Relaxed point defects in InGaN2 (I-42d)

Each is one defect in a periodic cell, named by the atoms that it adds and removes. Nearby atoms may have rearranged, and its site needn't be the most stable one. Unless it was free, the lattice is the bulk crystal's, which may come from another functional.

Zr in place of one In atom (Ga16In15N32Zr, charge +1), loosely relaxed in r2SCAN:
64
Lattice="-9.5414 0 0 0 -9.5414 0 -4.7707 -4.7707 9.3642" pbc="T T T"
Zr -9.541 -9.544 0.008
Ga -2.398 -7.148 0.009
Ga -7.144 -2.394 0.009
N -8.211 -8.381 1.143
N -1.334 -1.157 1.142
N -3.41 -8.35 1.17
N -6.141 -5.968 1.168
N -1.364 -5.96 1.163
N -8.181 -3.579 1.165
N -3.405 -3.571 1.168
N -6.136 -1.189 1.169
In -4.771 -7.154 2.34
Ga -7.157 -4.771 2.338
Ga -2.389 -4.772 2.337
In -4.773 -2.386 2.34
Ga -7.144 -9.557 2.357
Ga -2.4 -9.525 2.356
In -9.556 -7.139 2.356
In -9.532 -2.402 2.356
N -8.354 -10.564 3.513
N -3.578 -10.562 3.508
N -10.733 -8.519 3.515
N -5.966 -8.517 3.509
N -8.354 -5.794 3.506
N -3.58 -5.79 3.505
N -5.965 -3.751 3.505
N -10.736 -3.748 3.507
In -2.384 -11.923 4.68
Ga -9.541 -9.541 4.687
Ga -4.772 -9.541 4.682
In -7.161 -7.158 4.68
In -2.39 -7.153 4.677
Ga -9.542 -4.77 4.682
Ga -4.771 -4.771 4.673
In -7.153 -2.388 4.676
N -5.797 -5.96 5.845
N -3.75 -3.578 5.845
N -10.564 -10.735 5.854
N -5.795 -10.74 5.854
N -8.523 -8.345 5.854
N -3.75 -8.343 5.854
N -10.568 -5.964 5.854
N -8.518 -3.575 5.853
Ga -9.544 -11.926 7.023
Ga -4.756 -11.919 7.007
In -11.926 -9.541 7.017
In -7.161 -9.542 7.018
Ga -9.542 -7.157 7.024
Ga -4.79 -7.166 7.004
In -11.915 -4.76 7.002
In -7.171 -4.78 7.004
N -10.739 -12.951 8.194
N -5.925 -12.987 8.226
N -13.121 -10.904 8.189
N -8.346 -10.91 8.193
N -10.742 -8.172 8.191
N -5.967 -8.177 8.188
N -13.161 -6.099 8.22
N -8.349 -6.132 8.195
Ga -11.918 -11.915 9.35
Ga -7.165 -7.168 9.35
In -9.543 -9.541 9.363
In -4.772 -9.54 9.356
In -9.542 -4.77 9.361

Zr in place of one In atom (Ga16In15N32Zr, charge +1), loosely relaxed in HSE06:
64
Lattice="-9.5414 0 0 0 -9.5414 0 -4.7707 -4.7707 9.3642" pbc="T T T"
Ga -2.393 -7.15 0.01
Ga -7.148 -2.393 0.01
Zr -0.001 0 0
N -8.231 -8.398 1.125
N -1.313 -1.142 1.124
N -3.409 -8.353 1.17
N -6.138 -5.965 1.164
N -1.36 -5.959 1.164
N -8.186 -3.581 1.166
N -3.408 -3.574 1.166
N -6.136 -1.185 1.168
In -4.775 -7.155 2.336
In -9.551 -7.142 2.348
Ga -7.155 -4.773 2.34
Ga -2.387 -4.77 2.341
In -4.771 -2.385 2.336
Ga -7.148 -9.552 2.355
Ga -2.395 -9.531 2.354
In -9.536 -2.401 2.351
N -8.358 -10.567 3.508
N -3.58 -10.563 3.505
N -10.73 -8.514 3.511
N -5.964 -8.515 3.507
N -8.357 -5.8 3.505
N -3.583 -5.797 3.504
N -10.733 -3.741 3.51
N -5.962 -3.744 3.505
In -2.386 -11.921 4.677
Ga -9.542 -9.542 4.689
Ga -4.773 -9.541 4.685
In -7.16 -7.159 4.676
In -2.39 -7.154 4.679
Ga -9.541 -4.771 4.685
Ga -4.771 -4.771 4.675
In -7.155 -2.386 4.676
N -5.799 -5.964 5.848
N -3.747 -3.575 5.847
N -10.569 -10.737 5.856
N -5.799 -10.743 5.856
N -8.519 -8.343 5.853
N -3.749 -8.339 5.856
N -10.573 -5.965 5.856
N -8.512 -3.573 5.854
Ga -9.541 -11.925 7.027
Ga -4.758 -11.92 7.013
In -11.928 -9.538 7.017
In -7.161 -9.545 7.017
Ga -9.543 -7.157 7.026
Ga -4.785 -7.163 7.012
In -11.919 -4.762 7.004
In -7.168 -4.78 7.005
N -10.741 -12.956 8.193
N -5.917 -13.005 8.237
N -13.119 -10.902 8.191
N -8.341 -10.907 8.197
N -10.746 -8.174 8.194
N -5.969 -8.18 8.19
N -13.169 -6.079 8.236
N -8.346 -6.126 8.195
Ga -11.92 -11.919 9.354
In -9.543 -9.54 9.36
In -4.772 -9.541 9.355
Ga -7.164 -7.165 9.353
In -9.543 -4.77 9.362

Zr in place of one In atom (Ga16In15N32Zr, atomic moments summing to 0.6 μB), loosely relaxed in HSE06:
64
Lattice="-9.5414 0 0 0 -9.5414 0 -4.7707 -4.7707 9.3642" pbc="T T T"
Zr -0.006 -9.538 -0.001
Ga -2.399 -7.146 0.013
Ga -7.144 -2.394 0.013
N -8.218 -8.388 1.133
N -1.325 -1.153 1.135
N -3.413 -8.352 1.169
N -6.137 -5.969 1.168
N -1.361 -5.96 1.166
N -8.184 -3.58 1.166
N -3.408 -3.571 1.166
N -6.131 -1.189 1.171
In -4.77 -7.154 2.341
Ga -7.156 -4.773 2.34
Ga -2.39 -4.771 2.338
In -4.771 -2.387 2.342
Ga -7.145 -9.558 2.356
Ga -2.398 -9.525 2.355
In -9.556 -7.14 2.356
In -9.531 -2.404 2.357
N -8.354 -10.567 3.513
N -3.575 -10.563 3.508
N -10.733 -8.516 3.514
N -5.967 -8.514 3.506
N -8.354 -5.8 3.508
N -3.58 -5.794 3.506
N -10.737 -3.744 3.507
N -5.964 -3.748 3.505
In -2.384 -11.924 4.68
Ga -9.542 -9.541 4.687
Ga -4.772 -9.538 4.681
In -7.16 -7.159 4.681
In -2.391 -7.154 4.677
Ga -9.544 -4.77 4.682
Ga -4.771 -4.77 4.673
In -7.154 -2.389 4.676
N -5.798 -5.96 5.846
N -3.746 -3.578 5.846
N -10.566 -10.736 5.853
N -5.798 -10.739 5.852
N -8.52 -8.346 5.854
N -3.747 -8.342 5.857
N -10.573 -5.964 5.855
N -8.513 -3.577 5.854
Ga -9.542 -11.926 7.022
Ga -4.753 -11.915 7.005
In -11.924 -9.54 7.018
In -7.16 -9.542 7.017
Ga -9.545 -7.159 7.023
Ga -4.791 -7.166 7.007
In -11.914 -4.758 7.004
In -7.171 -4.783 7.005
N -10.736 -12.953 8.194
N -5.926 -12.986 8.226
N -13.121 -10.9 8.19
N -8.343 -10.909 8.192
N -10.744 -8.173 8.194
N -5.966 -8.182 8.19
N -13.165 -6.091 8.227
N -8.351 -6.131 8.194
Ga -11.917 -11.913 9.347
Ga -7.166 -7.169 9.347
In -9.544 -9.541 9.36
In -4.773 -9.54 9.358
In -9.544 -4.771 9.36

Te in place of one N atom (Ga16In16N31Te, charge +1), loosely relaxed in r2SCAN:
64
Lattice="-9.5414 0 0 0 -9.5414 0 -4.7707 -4.7707 9.3642" pbc="T T T"
In -4.763 -9.545 0.014
Ga -7.15 -2.405 0.004
Ga -2.434 -2.427 0
N -6.063 -5.876 1.144
N -1.441 -5.895 1.134
Te -8.233 -8.353 1.167
N -3.398 -8.349 1.172
N -8.185 -3.579 1.17
N -3.42 -3.582 1.17
N -6.062 -1.275 1.193
N -1.439 -1.257 1.202
In -4.766 -7.151 2.323
Ga -7.153 -4.754 2.335
Ga -2.435 -4.732 2.342
In -9.541 -2.387 2.348
Ga -2.398 -9.544 2.361
In -4.716 -2.447 2.381
Ga -6.911 -9.833 2.617
In -9.857 -6.889 2.615
N -3.567 -10.586 3.53
N -3.592 -5.788 3.51
N -5.952 -3.774 3.528
N -10.75 -3.75 3.506
N -8.331 -10.655 3.606
N -10.807 -8.527 3.595
N -5.878 -8.535 3.574
N -8.342 -5.725 3.56
In -7.156 -7.165 4.649
In -11.914 -11.934 4.707
Ga -4.712 -9.574 4.724
Ga -9.529 -9.538 4.687
In -2.457 -7.124 4.743
Ga -4.769 -4.787 4.703
Ga -9.565 -4.722 4.709
In -7.115 -2.461 4.75
N -10.549 -10.728 5.848
N -8.513 -8.335 5.836
N -8.536 -3.573 5.846
N -5.78 -10.742 5.858
N -3.763 -8.35 5.854
N -5.803 -5.983 5.854
N -10.573 -5.947 5.851
N -3.744 -3.59 5.867
Ga -9.486 -11.898 6.982
Ga -4.761 -11.933 7.018
In -11.888 -9.468 6.95
In -7.143 -9.534 6.995
Ga -4.793 -7.208 6.994
Ga -9.541 -7.144 7.001
In -11.927 -4.763 7.05
In -7.23 -4.805 6.955
N -10.653 -12.935 8.131
N -6.042 -12.943 8.108
N -13.103 -10.813 8.097
N -13.109 -6.203 8.143
N -8.334 -10.884 8.173
N -10.725 -8.155 8.175
N -5.979 -8.176 8.198
N -8.362 -6.14 8.195
Ga -11.686 -11.637 9.087
In -5.086 -5.039 9.083
Ga -7.169 -11.927 9.345
In -9.486 -9.482 9.316
In -4.769 -9.54 9.354

Te in place of one N atom (Ga16In16N31Te, charge +1), loosely relaxed in HSE06:
64
Lattice="-9.5414 0 0 0 -9.5414 0 -4.7707 -4.7707 9.3642" pbc="T T T"
In -4.764 -9.544 0.013
Ga -7.153 -2.404 0.008
Ga -2.431 -2.429 0.001
N -6.062 -5.882 1.143
N -1.435 -5.891 1.135
Te -8.226 -8.356 1.169
N -3.404 -8.352 1.17
N -8.19 -3.581 1.171
N -3.422 -3.583 1.169
N -6.062 -1.265 1.196
N -1.434 -1.257 1.201
In -4.766 -7.154 2.32
Ga -7.153 -4.754 2.336
Ga -2.433 -4.731 2.343
In -9.54 -2.389 2.346
Ga -2.4 -9.544 2.361
In -4.718 -2.443 2.377
Ga -6.911 -9.833 2.624
In -9.85 -6.894 2.605
N -3.57 -10.59 3.531
N -3.597 -5.792 3.507
N -5.95 -3.768 3.525
N -10.746 -3.745 3.508
N -8.334 -10.657 3.602
N -10.804 -8.52 3.592
N -5.881 -8.528 3.574
N -8.347 -5.733 3.559
In -11.915 -11.934 4.705
Ga -4.715 -9.57 4.723
Ga -9.531 -9.538 4.692
In -7.16 -7.165 4.652
In -2.456 -7.122 4.738
Ga -4.771 -4.786 4.702
Ga -9.563 -4.722 4.713
In -7.116 -2.458 4.745
N -10.554 -10.731 5.848
N -8.511 -8.333 5.838
N -8.528 -3.572 5.847
N -5.783 -10.744 5.857
N -3.759 -8.347 5.853
N -10.578 -5.95 5.852
N -5.809 -5.984 5.851
N -3.741 -3.586 5.864
Ga -9.486 -11.901 6.984
Ga -4.761 -11.933 7.017
In -11.888 -9.469 6.953
In -7.144 -9.536 6.992
Ga -4.793 -7.207 6.994
Ga -9.541 -7.143 7.006
In -11.931 -4.763 7.044
In -7.227 -4.806 6.957
N -6.039 -12.951 8.111
N -10.657 -12.941 8.128
N -13.1 -10.811 8.102
N -13.11 -6.196 8.142
N -8.332 -10.88 8.173
N -10.728 -8.158 8.178
N -5.981 -8.184 8.195
N -8.359 -6.135 8.197
Ga -11.682 -11.64 9.085
In -5.077 -5.036 9.091
Ga -7.168 -11.928 9.347
In -9.489 -9.485 9.318
In -4.768 -9.537 9.353

Te in place of one N atom (Ga16In16N31Te, atomic moments summing to 0.6 μB), loosely relaxed in HSE06:
64
Lattice="-9.5414 0 0 0 -9.5414 0 -4.7707 -4.7707 9.3642" pbc="T T T"
Ga -7.151 -2.402 0.002
In -4.767 -0.005 0.01
N -6.062 -5.88 1.146
N -1.433 -5.897 1.136
Te -8.248 -8.356 1.172
N -3.403 -8.35 1.17
N -8.186 -3.58 1.17
N -3.421 -3.582 1.169
N -6.06 -1.274 1.193
N -1.434 -1.255 1.201
In -4.766 -7.15 2.327
Ga -7.151 -4.755 2.338
Ga -2.431 -4.733 2.343
In -9.542 -2.388 2.348
Ga -2.4 -9.547 2.359
In -4.717 -2.445 2.382
Ga -6.904 -9.846 2.627
In -9.854 -6.892 2.611
N -3.569 -10.588 3.531
N -3.591 -5.79 3.511
N -5.952 -3.769 3.527
N -10.747 -3.749 3.507
N -8.335 -10.658 3.605
N -10.805 -8.526 3.588
N -5.881 -8.533 3.573
N -8.343 -5.732 3.557
In -7.156 -7.164 4.65
In -11.915 -11.934 4.703
Ga -4.715 -9.572 4.723
Ga -9.534 -9.54 4.687
In -2.452 -7.123 4.737
Ga -4.77 -4.785 4.701
Ga -9.563 -4.724 4.71
In -7.115 -2.457 4.746
N -10.555 -10.73 5.847
N -8.512 -8.337 5.836
N -8.527 -3.575 5.849
N -5.784 -10.741 5.857
N -3.755 -8.35 5.854
N -10.574 -5.95 5.85
N -5.805 -5.981 5.851
N -3.741 -3.588 5.869
Ga -9.488 -11.899 6.981
Ga -4.765 -11.929 7.018
In -11.887 -9.472 6.956
In -7.143 -9.535 6.998
Ga -4.793 -7.205 6.992
Ga -9.542 -7.144 7.004
In -11.926 -4.765 7.048
In -7.223 -4.805 6.962
N -10.656 -12.936 8.131
N -6.038 -12.942 8.115
N -13.106 -10.811 8.101
N -13.112 -6.197 8.144
N -8.337 -10.882 8.172
N -10.725 -8.159 8.177
N -5.979 -8.177 8.195
N -8.36 -6.137 8.194
Ga -11.681 -11.629 9.081
In -5.085 -5.036 9.084
Ga -7.169 -11.922 9.345
In -9.49 -9.485 9.317
In -4.772 -9.536 9.351
Ga -7.202 -7.196 9.362

Ru in place of one Ga atom (Ga15In16N32Ru, charge +1), relaxed in r2SCAN:
64
Lattice="-9.5414 0 0 0 -9.5414 0 -4.7707 -4.7707 9.3642" pbc="T T T"
Ga -7.143 -7.156 0.004
Ga -2.37 -7.167 0.012
In -9.534 -4.777 0.009
In -4.761 -4.778 0.006
Ga -7.151 -2.391 0.01
Ga -2.38 -2.399 0.005
In -9.532 -0.006 0.003
In -4.765 -0.006 0.006
N -3.401 -8.356 1.181
N -8.17 -8.349 1.171
N -6.127 -5.966 1.174
N -1.358 -5.966 1.183
N -8.167 -3.584 1.181
N -3.399 -3.586 1.176
N -6.13 -1.199 1.179
N -1.357 -1.202 1.168
Ga -2.399 -9.575 2.322
Ga -7.125 -9.521 2.325
In -4.764 -7.157 2.342
In -9.514 -7.137 2.328
Ga -7.143 -4.78 2.348
In -9.552 -2.416 2.327
In -4.762 -2.397 2.342
Ga -2.38 -4.775 2.35
N -8.337 -10.566 3.51
N -3.573 -10.57 3.517
N -10.722 -8.534 3.513
N -5.955 -8.522 3.52
N -8.339 -5.794 3.523
N -3.573 -5.797 3.512
N -10.729 -3.755 3.526
N -5.95 -3.76 3.514
Ru -9.528 -9.553 4.694
Ga -4.761 -9.548 4.686
In -7.124 -7.142 4.68
In -2.395 -7.141 4.698
Ga -9.532 -4.776 4.691
Ga -4.76 -4.779 4.688
In -7.125 -2.417 4.697
In -2.402 -2.409 4.68
N -10.554 -10.738 5.869
N -5.78 -10.745 5.856
N -8.514 -8.354 5.866
N -3.747 -8.349 5.854
N -10.557 -5.969 5.859
N -5.782 -5.963 5.868
N -8.511 -3.581 5.858
N -3.746 -3.587 5.865
Ga -4.764 -11.938 7.035
Ga -4.76 -7.159 7.035
In -11.924 -4.778 7.032
In -7.145 -4.773 7.036
Ga -9.51 -11.956 7.055
In -7.122 -9.567 7.05
In -11.948 -9.526 7.051
Ga -9.56 -7.139 7.055
N -10.732 -12.954 8.198
N -5.956 -12.953 8.205
N -13.112 -10.91 8.2
N -8.334 -10.915 8.207
N -10.731 -8.184 8.206
N -5.956 -8.182 8.2
N -13.109 -6.142 8.204
N -8.34 -6.142 8.199

Ru in place of one Ga atom (Ga15In16N32Ru, charge +3, atomic moments summing to 1.7 μB), loosely relaxed in r2SCAN:
64
Lattice="-9.5414 0 0 0 -9.5414 0 -4.7707 -4.7707 9.3642" pbc="T T T"
Ga -2.373 -7.167 0.004
In -4.769 -4.773 0.011
Ga -7.168 -2.379 0.001
N -3.399 -8.355 1.179
N -8.187 -8.347 1.161
N -6.137 -5.963 1.168
N -1.368 -5.965 1.179
N -8.177 -3.575 1.177
N -3.406 -3.577 1.17
N -6.147 -1.191 1.178
N -1.355 -1.193 1.161
Ga -2.431 -9.602 2.293
Ga -7.113 -9.484 2.293
In -9.5 -7.104 2.293
In -4.767 -7.15 2.326
Ga -7.15 -4.776 2.333
Ga -2.394 -4.769 2.337
In -9.583 -2.437 2.294
In -4.776 -2.394 2.326
N -3.58 -10.561 3.512
N -5.967 -8.521 3.515
N -8.351 -5.789 3.52
N -3.581 -5.793 3.503
N -5.963 -3.752 3.502
N -10.735 -3.749 3.522
N -8.389 -10.513 3.556
N -10.69 -8.571 3.567
In -7.104 -7.109 4.641
In -2.44 -2.429 4.642
Ru -9.538 -9.545 4.685
Ga -4.771 -9.542 4.677
In -2.431 -7.101 4.723
Ga -9.541 -4.771 4.683
Ga -4.77 -4.773 4.68
In -7.109 -2.442 4.72
N -10.524 -10.696 5.806
N -5.789 -10.735 5.841
N -8.565 -8.386 5.803
N -3.756 -8.346 5.839
N -10.561 -5.966 5.848
N -8.523 -3.575 5.846
N -5.794 -5.959 5.86
N -3.752 -3.58 5.857
Ga -4.774 -11.935 7.027
Ga -4.772 -7.15 7.025
In -11.934 -4.769 7.03
In -7.152 -4.773 7.033
Ga -9.489 -11.974 7.065
In -7.105 -9.584 7.066
In -11.98 -9.5 7.064
Ga -9.599 -7.113 7.068
N -10.74 -12.941 8.182
N -5.968 -12.947 8.191
N -13.116 -10.904 8.183
N -8.345 -10.903 8.197
N -10.738 -8.186 8.198
N -5.969 -8.174 8.184
N -13.117 -6.139 8.189
N -8.354 -6.145 8.184
In -4.77 -4.772 9.342
Ga -11.919 -11.914 9.358
In -4.773 -9.541 9.362
Ga -7.164 -7.169 9.359
In -9.545 -4.769 9.361

Ru in place of one Ga atom (Ga15In16N32Ru, charge -3, atomic moments summing to 1.6 μB), loosely relaxed in r2SCAN:
64
Lattice="-9.5414 0 0 0 -9.5414 0 -4.7707 -4.7707 9.3642" pbc="T T T"
Ga -2.376 -7.167 0.01
Ga -7.161 -2.392 0.015
In -9.535 -0.009 0.009
N -8.143 -8.353 1.14
N -3.455 -8.355 1.124
N -1.375 -1.215 1.147
N -6.133 -5.967 1.173
N -1.363 -5.948 1.16
N -8.176 -3.587 1.181
N -3.401 -3.589 1.172
N -6.125 -1.207 1.167
Ga -7.152 -9.552 2.336
Ga -2.438 -9.562 2.26
In -9.502 -7.141 2.294
Ga -7.15 -4.777 2.349
In -4.771 -2.401 2.349
In -4.759 -7.153 2.352
Ga -2.379 -4.777 2.353
In -9.535 -2.359 2.361
N -10.862 -8.425 3.292
N -3.571 -10.567 3.508
N -8.338 -10.543 3.472
N -5.957 -8.527 3.507
N -8.337 -5.804 3.525
N -3.566 -5.792 3.529
N -10.723 -3.754 3.513
N -5.965 -3.76 3.517
In -7.19 -11.894 4.648
In -11.895 -11.911 4.695
Ga -4.772 -9.55 4.677
Ru -9.743 -9.335 4.708
In -11.897 -7.195 4.7
In -7.175 -7.204 4.707
Ga -9.529 -4.771 4.685
Ga -4.77 -4.775 4.677
N -5.784 -10.756 5.841
N -5.791 -5.968 5.846
N -3.753 -3.577 5.844
N -10.561 -10.774 5.943
N -3.778 -8.354 5.856
N -10.544 -5.955 5.862
N -8.503 -3.581 5.852
N -8.477 -8.347 5.984
Ga -9.524 -11.953 7.041
Ga -4.761 -11.929 7.021
In -7.131 -9.58 7.042
In -11.902 -9.51 7.005
Ga -4.779 -7.158 7.019
In -11.938 -4.779 7.005
In -7.146 -4.773 7.02
Ga -9.547 -7.156 7.051
N -10.748 -12.96 8.182
N -5.951 -12.95 8.199
N -13.116 -10.897 8.186
N -8.336 -10.933 8.21
N -10.735 -8.166 8.227
N -5.953 -8.178 8.198
N -13.117 -6.148 8.193
N -8.341 -6.127 8.203
Ga -11.916 -11.918 9.344
In -9.57 -4.783 9.34
In -9.535 -9.553 9.358
In -14.3 -9.535 9.361
Ga -7.158 -7.174 9.353

Ru in place of one Ga atom (Ga15In16N32Ru, charge +2, atomic moments summing to 0.9 μB), relaxed in r2SCAN:
64
Lattice="-9.5414 0 0 0 -9.5414 0 -4.7707 -4.7707 9.3642" pbc="T T T"
Ga -2.37 -7.166 0.009
In -9.538 -4.775 0.002
In -4.765 -4.777 0.009
Ga -7.16 -2.387 0.007
In -4.768 -0.002 0.001
N -3.398 -8.355 1.18
N -8.177 -8.347 1.163
N -6.133 -5.965 1.172
N -1.361 -5.964 1.182
N -8.173 -3.582 1.18
N -3.402 -3.583 1.174
N -6.138 -1.195 1.177
N -1.358 -1.199 1.163
Ga -2.413 -9.589 2.31
Ga -7.118 -9.501 2.308
In -4.766 -7.155 2.334
In -9.504 -7.119 2.31
Ga -7.146 -4.779 2.343
Ga -2.386 -4.772 2.346
In -9.571 -2.43 2.311
In -4.768 -2.394 2.333
N -3.577 -10.567 3.515
N -8.375 -10.532 3.51
N -10.692 -8.561 3.521
N -5.962 -8.52 3.519
N -8.343 -5.793 3.526
N -3.576 -5.798 3.507
N -10.735 -3.751 3.53
N -5.956 -3.754 3.508
Ru -9.529 -9.55 4.687
Ga -4.766 -9.545 4.679
In -7.115 -7.13 4.664
In -2.407 -7.126 4.705
Ga -9.536 -4.774 4.688
Ga -4.764 -4.776 4.684
In -7.122 -2.427 4.702
In -2.419 -2.411 4.664
N -5.787 -10.742 5.843
N -8.552 -8.378 5.849
N -3.749 -8.346 5.841
N -8.513 -3.579 5.85
N -10.525 -10.712 5.851
N -10.563 -5.968 5.851
N -5.789 -5.963 5.864
N -3.747 -3.581 5.861
Ga -4.771 -11.936 7.03
Ga -4.764 -7.156 7.029
In -11.929 -4.773 7.031
In -7.149 -4.775 7.035
Ga -9.495 -11.965 7.058
In -7.111 -9.576 7.056
In -11.966 -9.515 7.054
Ga -9.585 -7.127 7.06
N -5.962 -12.951 8.197
N -10.733 -12.947 8.189
N -13.115 -10.908 8.19
N -8.337 -10.909 8.202
N -10.737 -8.188 8.203
N -5.961 -8.179 8.191
N -13.113 -6.141 8.196
N -8.35 -6.146 8.19
Ga -11.916 -11.92 9.361
Ga -7.159 -7.171 9.362
In -4.766 -4.775 9.355

Ru in place of one Ga atom (Ga15In16N32Ru, charge +3, atomic moments summing to 1.7 μB), loosely relaxed in HSE06:
64
Lattice="-9.5414 0 0 0 -9.5414 0 -4.7707 -4.7707 9.3642" pbc="T T T"
Ga -2.371 -7.168 0.005
In -4.771 -4.772 0.01
Ga -7.169 -2.378 0.004
N -3.401 -8.358 1.178
N -8.193 -8.349 1.162
N -6.136 -5.959 1.172
N -1.359 -5.967 1.179
N -8.185 -3.574 1.178
N -3.409 -3.582 1.173
N -6.146 -1.186 1.178
N -1.352 -1.191 1.163
Ga -2.433 -9.604 2.293
Ga -7.113 -9.482 2.294
In -4.765 -7.151 2.323
In -9.498 -7.108 2.298
Ga -7.151 -4.77 2.339
Ga -2.39 -4.775 2.34
In -9.587 -2.437 2.297
In -4.78 -2.393 2.323
N -3.582 -10.566 3.509
N -5.966 -8.517 3.512
N -8.354 -5.794 3.521
N -3.582 -5.799 3.503
N -10.732 -3.747 3.525
N -5.961 -3.744 3.506
N -8.408 -10.506 3.57
N -10.674 -8.58 3.581
In -7.107 -7.114 4.637
In -2.438 -2.425 4.637
Ru -9.538 -9.545 4.684
Ga -4.771 -9.542 4.676
In -2.429 -7.103 4.721
Ga -9.54 -4.772 4.69
Ga -4.77 -4.773 4.682
In -7.113 -2.439 4.721
N -10.512 -10.685 5.789
N -5.792 -10.739 5.839
N -8.576 -8.399 5.787
N -3.751 -8.343 5.836
N -10.568 -5.969 5.851
N -5.801 -5.964 5.857
N -8.519 -3.571 5.851
N -3.744 -3.576 5.855
Ga -4.767 -11.934 7.028
Ga -4.775 -7.152 7.027
In -11.935 -4.765 7.032
In -7.153 -4.778 7.033
Ga -9.483 -11.97 7.07
In -7.105 -9.587 7.054
In -11.978 -9.498 7.053
Ga -9.602 -7.112 7.071
N -10.737 -12.941 8.181
N -5.968 -12.949 8.187
N -13.108 -10.895 8.183
N -8.34 -10.893 8.197
N -10.742 -8.192 8.195
N -5.977 -8.182 8.182
N -13.117 -6.135 8.188
N -8.354 -6.144 8.185
In -4.771 -4.772 9.341
Ga -11.917 -11.914 9.36
In -4.773 -9.54 9.358
Ga -7.166 -7.17 9.362
In -9.546 -4.77 9.36

Ru in place of one Ga atom (Ga15In16N32Ru, charge +2, atomic moments summing to 0.9 μB), relaxed in HSE06:
64
Lattice="-9.5414 0 0 0 -9.5414 0 -4.7707 -4.7707 9.3642" pbc="T T T"
Ga -2.369 -7.169 0.012
In -9.538 -4.773 0
In -4.766 -4.775 0.007
Ga -7.161 -2.383 0.01
Ga -2.387 -2.399 0
In -4.769 -0.002 0
N -3.4 -8.361 1.182
N -8.182 -8.35 1.165
N -6.129 -5.962 1.173
N -1.353 -5.966 1.182
N -8.18 -3.58 1.18
N -3.406 -3.586 1.174
N -6.137 -1.188 1.181
N -1.354 -1.196 1.166
Ga -2.41 -9.59 2.316
Ga -7.125 -9.502 2.315
In -4.764 -7.157 2.331
In -9.504 -7.125 2.315
Ga -7.148 -4.775 2.344
Ga -2.384 -4.776 2.346
In -9.571 -2.426 2.312
In -4.771 -2.394 2.33
N -3.579 -10.572 3.515
N -8.393 -10.527 3.524
N -10.679 -8.567 3.533
N -5.961 -8.516 3.517
N -8.347 -5.799 3.525
N -3.576 -5.804 3.509
N -10.731 -3.747 3.528
N -5.956 -3.747 3.51
Ru -9.531 -9.549 4.69
Ga -4.767 -9.545 4.681
In -7.122 -7.136 4.66
In -2.404 -7.128 4.705
Ga -9.536 -4.774 4.693
Ga -4.764 -4.776 4.685
In -7.127 -2.424 4.703
In -2.414 -2.409 4.66
N -10.52 -10.701 5.84
N -5.792 -10.746 5.842
N -8.559 -8.388 5.839
N -3.743 -8.344 5.841
N -10.566 -5.972 5.854
N -5.797 -5.968 5.858
N -8.51 -3.575 5.852
N -3.738 -3.578 5.857
Ga -4.765 -11.936 7.03
In -7.115 -9.578 7.046
In -11.96 -9.513 7.047
Ga -4.768 -7.156 7.029
In -11.927 -4.771 7.031
In -7.149 -4.778 7.032
Ga -9.493 -11.959 7.059
Ga -9.581 -7.128 7.062
N -5.963 -12.954 8.194
N -10.731 -12.948 8.187
N -13.109 -10.9 8.188
N -8.332 -10.902 8.203
N -10.739 -8.19 8.201
N -5.968 -8.188 8.187
N -13.113 -6.137 8.193
N -8.347 -6.142 8.191
Ga -11.915 -11.921 9.363
In -4.766 -4.775 9.354

Ru in place of one Ga atom (Ga15In16N32Ru, charge +1), relaxed in HSE06:
64
Lattice="-9.5414 0 0 0 -9.5414 0 -4.7707 -4.7707 9.3642" pbc="T T T"
Ga -7.142 -7.157 0.006
Ga -2.369 -7.168 0.015
In -9.534 -4.777 0.004
In -4.761 -4.777 0.004
Ga -7.152 -2.388 0.012
Ga -2.38 -2.396 0.008
In -9.532 -0.007 0.004
In -4.765 -0.005 0.007
N -8.174 -8.353 1.172
N -3.401 -8.361 1.183
N -6.123 -5.963 1.175
N -1.35 -5.966 1.183
N -8.176 -3.585 1.18
N -3.404 -3.588 1.177
N -6.128 -1.194 1.181
N -1.353 -1.198 1.173
Ga -2.393 -9.571 2.333
Ga -7.131 -9.524 2.331
In -4.761 -7.159 2.34
In -9.515 -7.143 2.33
Ga -7.145 -4.778 2.349
Ga -2.379 -4.777 2.35
In -9.551 -2.411 2.329
In -4.765 -2.395 2.34
N -8.347 -10.567 3.52
N -3.574 -10.574 3.517
N -10.712 -8.531 3.525
N -5.954 -8.518 3.519
N -8.344 -5.8 3.522
N -3.574 -5.802 3.515
N -10.725 -3.751 3.524
N -5.951 -3.753 3.515
Ru -9.527 -9.552 4.696
Ga -4.762 -9.547 4.688
In -7.13 -7.145 4.676
In -2.393 -7.144 4.697
Ga -9.532 -4.777 4.695
Ga -4.76 -4.778 4.69
In -7.129 -2.413 4.697
In -2.396 -2.405 4.677
N -10.551 -10.737 5.86
N -5.786 -10.746 5.855
N -8.516 -8.358 5.858
N -3.741 -8.347 5.854
N -10.562 -5.974 5.861
N -5.79 -5.968 5.862
N -8.507 -3.578 5.86
N -3.737 -3.583 5.861
Ga -4.762 -11.937 7.035
In -7.126 -9.566 7.042
In -11.942 -9.529 7.042
Ga -4.765 -7.16 7.034
In -11.922 -4.777 7.032
In -7.146 -4.778 7.033
Ga -9.509 -11.951 7.055
Ga -9.556 -7.143 7.056
N -10.729 -12.957 8.197
N -5.957 -12.959 8.202
N -13.106 -10.905 8.197
N -8.329 -10.908 8.207
N -10.734 -8.189 8.204
N -5.962 -8.189 8.198
N -13.11 -6.138 8.201
N -8.341 -6.138 8.2
